Relaxed structures: Fm-3m Mg2Si(111) on R-3m Sb2Te3(0001)

1 cell of Mg2Si(111) on 1 of Sb2Te3(0001), with [01-1] along [1-210]; the film is strained by −4.2% and −4.2% in the plane and +2.3% along its normal. The learned potential PET-MAD placed the film on the substrate, for up to three pairs of terminations. DFT then relaxed up to 6 Å on each side of the interface, with the rest of the substrate held and the rest of the film rigid, and the same atoms of each slab alone.

The interface (14 Mg, 6 Sb, 7 Si and 9 Te atoms), relaxed in r2SCAN+rVV10:
36
Lattice="4.2821 0 0 -2.141 3.7084 0 0 0 69.12" pbc="T T F"
Te 0.005 0 6.992
Sb 2.145 1.239 8.684
Te 0.002 2.474 10.656
Sb 0 0 12.623
Te 2.141 1.236 14.325
Te 0 2.472 17.353
Sb 0 0 19.055
Te 2.141 1.236 21.028
Sb 0 2.472 23.002
Te 0 0 24.703
Te 2.141 1.236 27.732
Sb 0 2.472 29.433
Te 4.28 0.002 31.444
Sb 2.151 1.224 33.35
Te -0.018 2.484 35.061
Mg -0.017 2.535 37.978
Si -0.003 0.055 38.936
Mg 2.146 1.286 39.879
Mg -0.006 0.056 41.692
Si 2.14 1.289 42.691
Mg 0.005 2.522 43.632
Mg 2.146 1.286 45.458
Si 0.005 2.522 46.411
Mg 0.005 0.05 47.364
Mg 0.005 2.522 49.19
Si 0.005 0.05 50.144
Mg 2.146 1.286 51.096
Mg 0.005 0.05 52.922
Si 2.146 1.286 53.876
Mg 0.005 2.522 54.828
Mg 2.146 1.286 56.654
Si 0.005 2.523 57.588
Mg 0.006 0.051 58.557
Mg 0.006 2.524 60.34
Si 0.005 0.051 61.352
Mg 2.147 1.288 62.169

The strained slab of Fm-3m Mg2Si(111) alone (14 Mg and 7 Si atoms), relaxed in r2SCAN+rVV10:
21
Lattice="4.2821 0 0 -2.141 3.7084 0 0 0 38.4" pbc="T T F"
Mg 0.002 2.525 7.199
Si 0.001 0.052 7.98
Mg 2.142 1.288 8.978
Mg 0 0.052 10.785
Si 2.141 1.288 11.743
Mg -0.001 2.524 12.688
Mg 2.14 1.289 14.514
Si -0.001 2.525 15.468
Mg -0.001 0.052 16.421
Mg 0 2.525 18.247
Si -0.001 0.052 19.2
Mg 2.14 1.288 20.153
Mg 0 0.052 21.979
Si 2.14 1.289 22.932
Mg -0.001 2.524 23.885
Mg 2.14 1.289 25.711
Si -0.001 2.525 26.645
Mg 0 0.053 27.613
Mg 0 2.527 29.397
Si 0 0.054 30.408
Mg 2.141 1.291 31.225
